Relaxed point defects in Bi3SbTe6 (P21/m)

Each is one defect in a periodic cell, named by the atoms that it adds and removes. Nearby atoms may have rearranged, and its site needn't be the most stable one. Unless it was free, the lattice is the bulk crystal's, which may come from another functional.

One interstitial Sn atom (Bi18Sb6SnTe36, charge +2), loosely relaxed in r2SCAN+rVV10:
61
Lattice="13.0187 0 -0.0185 0 13.0211 0 -4.3224 0 12.6018" pbc="T T T"
Sb 10.391 1.379 0.241
Sb 10.563 5.504 0.337
Sb 10.332 9.613 0.271
Te 4.712 1.072 0.858
Te 4.576 5.429 0.923
Te 4.727 9.785 0.88
Te 12.194 3.305 1.472
Te 12.191 7.632 1.494
Sn 1.352 11.985 1.701
Bi 6.847 3.312 1.772
Bi 6.835 7.528 1.772
Bi 6.848 11.932 1.762
Te 11.563 11.983 1.853
Te 8.821 1.186 2.613
Te 8.908 5.423 2.668
Te 8.794 9.652 2.656
Te 1.946 1.223 3.408
Te 2.02 5.448 3.418
Te 1.931 9.711 3.4
Bi -0.937 1.255 4.295
Bi -0.789 5.482 4.295
Bi -0.923 9.695 4.322
Te 5.652 3.268 4.814
Te 5.681 7.573 4.826
Te 5.637 11.906 4.81
Bi 2.651 11.951 5.631
Bi 2.689 3.368 5.704
Bi 2.722 7.504 5.691
Te 9.155 1.076 6.238
Te -0.476 11.984 6.168
Te 9.176 5.385 6.322
Te 9.155 9.707 6.273
Te -0.395 3.323 6.356
Te -0.372 7.585 6.369
Bi 6.123 1.063 7.015
Bi 6.185 5.411 7.038
Bi 6.116 9.761 7.059
Te 3.145 1.102 7.774
Te 3.12 9.774 7.776
Te 3.139 5.456 7.855
Bi 9.57 11.9 8.242
Bi 9.542 3.189 8.336
Bi 9.554 7.567 8.354
Te 6.724 3.206 9.23
Te 6.729 7.584 9.247
Te 6.768 11.927 9.213
Te 0.243 11.923 9.461
Te -0.22 3.225 9.97
Te -0.239 7.631 9.988
Bi 1.9 1.082 10.818
Bi 1.899 9.774 10.833
Bi 1.605 5.433 10.879
Te -3.414 0.97 11.123
Te -3.523 5.375 11.073
Te -3.409 9.81 11.06
Te 4.029 3.334 11.689
Te 4.051 7.555 11.707
Te 4.016 11.927 11.694
Sb -1.425 11.868 11.812
Sb -1.885 3.166 12.296
Sb -1.951 7.524 12.28

One interstitial Sn atom (Bi18Sb6SnTe36, charge +4), relaxed in r2SCAN+rVV10:
61
Lattice="13.0187 0 -0.0185 0 13.0211 0 -4.3224 0 12.6018" pbc="T T T"
Sb 10.626 5.502 0.083
Sb 10.556 1.352 0.197
Sb 10.186 9.864 0.298
Te 4.603 5.514 0.818
Sn 0.977 10.097 0.88
Te 4.745 1.315 1.006
Te 4.784 9.881 0.983
Te 12.254 3.39 1.392
Te 12.08 7.814 1.537
Bi 6.836 7.662 1.7
Te 11.879 11.948 1.659
Bi 7.146 3.462 1.768
Bi 6.858 12.037 1.837
Te 9.093 5.635 2.492
Te 9.006 1.278 2.608
Te 8.743 9.798 2.723
Te 1.987 0.986 3.395
Te 2.071 5.407 3.358
Te 2.053 9.769 3.562
Bi -0.759 5.31 4.246
Bi -0.811 1.008 4.366
Bi -0.838 9.722 4.458
Te 5.698 3.12 4.78
Te 5.7 7.539 4.808
Te 5.63 11.86 4.918
Bi 2.673 3.205 5.485
Bi 2.764 7.406 5.654
Bi 2.649 11.983 5.747
Te 9.166 5.109 6.029
Te 9.134 9.691 6.244
Te 9.101 0.852 6.257
Te -0.341 3.214 6.319
Te -0.355 7.464 6.329
Te -0.406 11.912 6.446
Bi 6.159 5.211 6.821
Bi 6.1 0.984 7.135
Bi 6.056 9.727 7.082
Te 3.2 5.314 7.776
Te 3.084 9.698 7.84
Te 3.091 1.142 7.864
Bi 9.776 7.315 7.929
Bi 9.621 3.059 8.181
Bi 9.5 11.772 8.365
Te 6.837 3.211 9.205
Te 7.045 7.54 9.335
Te 6.678 11.87 9.276
Te -0.245 7.751 9.906
Te -0.243 3.347 9.957
Te -0.217 12.047 10.01
Te 8.968 9.224 10.635
Bi 1.788 1.213 10.797
Bi 1.681 5.549 10.772
Te -3.536 5.297 10.899
Bi 1.852 9.876 10.87
Te -3.431 1.051 11.165
Te 4.121 3.395 11.637
Te 3.997 7.673 11.609
Te 3.938 12.061 11.74
Sb -1.953 7.331 12.13
Sb -1.958 3.308 12.287
Sb -1.462 12.413 12.516

One interstitial Sn atom (Bi18Sb6SnTe36), relaxed in r2SCAN+rVV10:
61
Lattice="13.0187 0 -0.0185 0 13.0211 0 -4.3224 0 12.6018" pbc="T T T"
Sb 10.474 5.251 0.211
Sb 10.681 1.089 0.253
Sb 10.415 9.886 0.251
Sn 1.28 9.208 0.788
Te 4.668 1.052 0.932
Te 4.825 9.643 1.034
Te 5.02 5.183 1.1
Te 12.282 3.222 1.446
Te 12.347 11.796 1.406
Te 11.937 7.628 1.54
Bi 7.061 3.083 1.847
Bi 6.976 7.497 1.846
Bi 6.865 11.895 1.753
Te 9.159 0.86 2.589
Te 9.06 5.245 2.674
Te 8.935 9.804 2.655
Te 2.035 1.115 3.374
Te 2.017 5.571 3.385
Te 2.192 9.834 3.657
Bi -0.805 1.227 4.228
Bi -0.718 9.875 4.274
Bi -0.783 5.576 4.35
Te 5.664 3.464 4.758
Te 5.637 7.681 4.85
Te 5.609 12.023 4.807
Bi 2.698 3.347 5.492
Bi 2.687 7.609 5.744
Bi 2.662 12.121 5.73
Te 9.05 1.298 6.072
Te 9.132 5.588 6.237
Te 9.094 9.816 6.2
Te -0.373 3.342 6.294
Te -0.467 12.055 6.272
Te -0.396 7.715 6.402
Bi 6.048 1.249 6.945
Bi 6.055 9.87 7.043
Bi 6.102 5.548 7.081
Te 3.091 1.266 7.83
Te 3.117 5.385 7.861
Te 3.087 9.842 7.883
Bi 9.435 12.1 8.091
Bi 9.575 3.363 8.158
Bi 9.593 7.747 8.309
Te 6.629 12.151 9.075
Te 6.78 3.313 9.177
Te 6.767 7.71 9.256
Te -0.199 11.841 9.892
Te -0.263 3.246 9.973
Te -0.259 7.418 10.143
Te 9.325 10.082 10.596
Bi 1.643 1.026 10.86
Te -3.57 1.084 10.901
Te -3.73 5.321 10.947
Bi 1.874 5.293 10.943
Bi 1.787 9.649 10.926
Te 3.925 11.885 11.64
Te 4.115 3.121 11.721
Te 3.993 7.517 11.714
Sb -2.023 11.933 12.073
Sb -2.135 3.175 12.184
Sb -1.74 6.749 12.447

One interstitial Sn atom (Bi18Sb6SnTe36, charge +1, atomic moments summing to 0.6 μB), relaxed in r2SCAN+rVV10:
61
Lattice="13.0187 0 -0.0185 0 13.0211 0 -4.3224 0 12.6018" pbc="T T T"
Sb 10.641 1.236 0.237
Sb 10.653 9.833 0.244
Sb 10.647 5.55 0.275
Te 4.848 9.684 0.925
Te 4.852 1.32 0.955
Te 4.759 5.476 0.982
Te 12.254 3.352 1.499
Te 12.278 7.67 1.492
Te 12.239 11.996 1.453
Bi 7.002 7.602 1.749
Bi 7.081 11.994 1.704
Bi 7.018 3.382 1.796
Sn 3.429 12.017 2.353
Te 9.021 1.148 2.592
Te 9.014 9.825 2.593
Te 9.091 5.518 2.654
Te 1.824 1.324 3.346
Te 2.055 5.404 3.417
Te 1.913 9.639 3.474
Bi -0.796 5.383 4.268
Bi -0.916 9.715 4.33
Bi -0.947 1.065 4.362
Te 5.623 3.161 4.805
Te 5.642 7.561 4.816
Te 5.554 11.906 4.771
Bi 2.678 3.281 5.635
Bi 2.677 7.479 5.624
Bi 2.568 11.884 5.823
Te 9.094 0.979 6.24
Te 9.099 5.336 6.195
Te 9.092 9.71 6.24
Te -0.439 3.236 6.336
Te -0.442 7.55 6.319
Te -0.476 11.903 6.375
Bi 6.089 5.362 6.986
Bi 6.08 9.716 7.04
Bi 6.082 1.028 7.069
Te 3.074 9.726 7.819
Te 3.095 1.078 7.855
Te 3.095 5.4 7.852
Bi 9.559 3.194 8.221
Bi 9.52 7.5 8.259
Bi 9.564 11.834 8.268
Te 6.74 3.211 9.195
Te 6.688 7.514 9.155
Te 6.773 11.875 9.259
Te -0.209 7.648 9.946
Te -0.213 3.305 9.976
Te -0.258 12.004 10.082
Bi 1.806 1.136 10.848
Bi 1.789 9.837 10.831
Bi 1.782 5.471 10.902
Te -3.625 9.53 10.916
Te -3.599 1.194 11.005
Te -3.505 5.404 11.015
Te 4.055 11.989 11.626
Te 4.025 3.319 11.667
Te 4.019 7.63 11.662
Sb -1.91 7.534 12.231
Sb -2.293 11.885 12.179
Sb -1.936 3.225 12.257

One interstitial Sn atom (Bi18Sb6SnTe36, charge +3, atomic moments summing to 0.6 μB), loosely relaxed in r2SCAN+rVV10:
61
Lattice="13.0187 0 -0.0185 0 13.0211 0 -4.3224 0 12.6018" pbc="T T T"
Sb 10.382 1.397 0.215
Sb 10.309 9.593 0.258
Sb 10.572 5.502 0.351
Te 4.711 1.059 0.861
Te 4.577 5.432 0.934
Te 4.723 9.794 0.873
Te 12.188 3.308 1.483
Te 12.188 7.634 1.493
Sn 1.314 11.97 1.746
Bi 6.845 3.312 1.777
Bi 6.828 7.528 1.771
Bi 6.85 11.928 1.757
Te 11.543 12.003 1.827
Te 8.841 1.176 2.605
Te 8.896 5.424 2.67
Te 8.794 9.651 2.654
Te 1.962 1.192 3.369
Te 2.033 5.439 3.417
Te 1.951 9.707 3.371
Bi -0.917 1.259 4.324
Bi -0.785 5.486 4.288
Bi -0.916 9.698 4.336
Te 5.675 3.271 4.817
Te 5.695 7.572 4.826
Te 5.641 11.919 4.816
Bi 2.677 11.941 5.644
Bi 2.715 3.37 5.694
Bi 2.737 7.491 5.684
Te 9.156 1.077 6.228
Te -0.456 11.98 6.212
Te 9.182 5.394 6.315
Te 9.167 9.717 6.265
Te -0.373 3.34 6.358
Te -0.36 7.59 6.361
Bi 6.127 1.068 7.024
Bi 6.201 5.414 7.037
Bi 6.133 9.768 7.053
Te 3.142 1.086 7.777
Te 3.138 5.43 7.835
Te 3.135 9.771 7.778
Bi 9.585 11.909 8.234
Bi 9.559 3.197 8.319
Bi 9.562 7.568 8.341
Te 6.745 3.211 9.23
Te 6.743 7.59 9.242
Te 6.781 11.931 9.207
Te 0.15 11.94 9.511
Te -0.234 3.218 9.979
Te -0.237 7.625 9.978
Bi 1.897 1.091 10.825
Bi 1.9 9.777 10.818
Bi 1.585 5.425 10.881
Te -3.435 0.972 11.127
Te -3.527 5.38 11.075
Te -3.434 9.807 11.064
Te 4.015 3.325 11.68
Te 4.033 7.561 11.691
Te 4.014 11.927 11.687
Sb -1.505 11.862 11.865
Sb -1.907 3.173 12.304
Sb -1.946 7.523 12.273
